Relaxed crystal structures

Bi3InTa4O16 (P1), relaxed in HSE06:
{"group": "P1", "cell": {"a": 5.464, "b": 7.703, "c": 7.672, "alpha": 101.54, "beta": 92.37, "gamma": 90.78}, "sites": [["Bi", "1a", 0, 0, 0], ["Bi", "1a", 0.0413, 0.4859, 0.9449], ["Bi", "1a", 0.5363, 0.7397, 0.71], ["In", "1a", 0.5657, 0.2484, 0.6563], ["Ta", "1a", 0.038, 0.9398, 0.502], ["Ta", "1a", 0.0551, 0.4346, 0.484], ["Ta", "1a", 0.5026, 0.8068, 0.1717], ["Ta", "1a", 0.5299, 0.3059, 0.1516], ["O", "1a", 0.1282, 0.6766, 0.5044], ["O", "1a", 0.1926, 0.8997, 0.2714], ["O", "1a", 0.2394, 0.2499, 0.9977], ["O", "1a", 0.2809, 0.8042, 0.9335], ["O", "1a", 0.2731, 0.4321, 0.7125], ["O", "1a", 0.3455, 0.0163, 0.6262], ["O", "1a", 0.3567, 0.3277, 0.3819], ["O", "1a", 0.4232, 0.5612, 0.1518], ["O", "1a", 0.5841, 0.0655, 0.156], ["O", "1a", 0.721, 0.8311, 0.3703], ["O", "1a", 0.717, 0.2892, 0.9257], ["O", "1a", 0.7366, 0.7526, 0.9804], ["O", "1a", 0.7983, 0.4863, 0.6633], ["O", "1a", 0.8505, 0.4024, 0.2717], ["O", "1a", 0.8649, 0.9289, 0.7218], ["O", "1a", 0.9123, 0.1731, 0.5085]]}

Ta2O5 (C2/m), relaxed in HSE06:
{"group": "C2/m", "cell": {"a": 12.975, "b": 3.834, "c": 3.875, "beta": 90.36}, "sites": [["Ta", "4i", 0.146, 0, 0.0323], ["O", "2a", 0, 0, 0], ["O", "4i", 0.1484, 0, 0.5083], ["O", "4i", 0.3145, 0, 0.9976]]}

Ta2O5 (C2/c), relaxed in HSE06:
{"group": "C2/c", "cell": {"a": 5.446, "b": 5.447, "c": 13.269, "beta": 101.91}, "sites": [["Ta", "8f", 0.9379, 0.636, 0.104], ["O", "4e", 0, 0.629, 0.25], ["O", "8f", 0.8413, 0.6237, 0.9362], ["O", "8f", 0.1811, 0.8775, 0.1031]]}

Ta2O5 (C2), relaxed in HSE06:
{"group": "C2", "cell": {"a": 38.935, "b": 3.86, "c": 3.846, "beta": 89.98}, "sites": [["Ta", "4c", 0.0487, 0.027, 0], ["Ta", "4c", 0.118, 0.9731, 0.4998], ["Ta", "4c", 0.2154, 0.0048, 0.5186], ["O", "2a", 0, 0.0045, 0], ["O", "4c", 0.0497, 0.5077, 0.0001], ["O", "4c", 0.0619, 0.0025, 0.5], ["O", "4c", 0.1047, 0.9964, -0.0005], ["O", "4c", 0.1177, 0.4914, 0.4983], ["O", "4c", 0.1667, 0.9951, 0.5032], ["O", "4c", 0.2157, 0.0144, 0.0059], ["O", "4c", 0.2287, 0.508, 0.5026]]}

InTa3O8 (Cm), relaxed in HSE06:
{"group": "Cm", "cell": {"a": 21.365, "b": 3.905, "c": 3.916, "beta": 90.41}, "sites": [["In", "2a", 0.595, 0, 0.55], ["Ta", "2a", -0.0039, 0, 0.0407], ["Ta", "2a", 0.1949, 0, 0.0655], ["Ta", "2a", 0.8194, 0, 0.9895], ["O", "2a", 0.008, 0, 0.5371], ["O", "2a", 0.5077, 0, 0.0348], ["O", "2a", 0.1076, 0, 0.0363], ["O", "2a", 0.9093, 0, 0.0332], ["O", "2a", 0.2009, 0, 0.5404], ["O", "2a", 0.8204, 0, 0.5237], ["O", "2a", 0.2987, 0, 0.0266], ["O", "2a", 0.7195, 0, 0.0336]]}
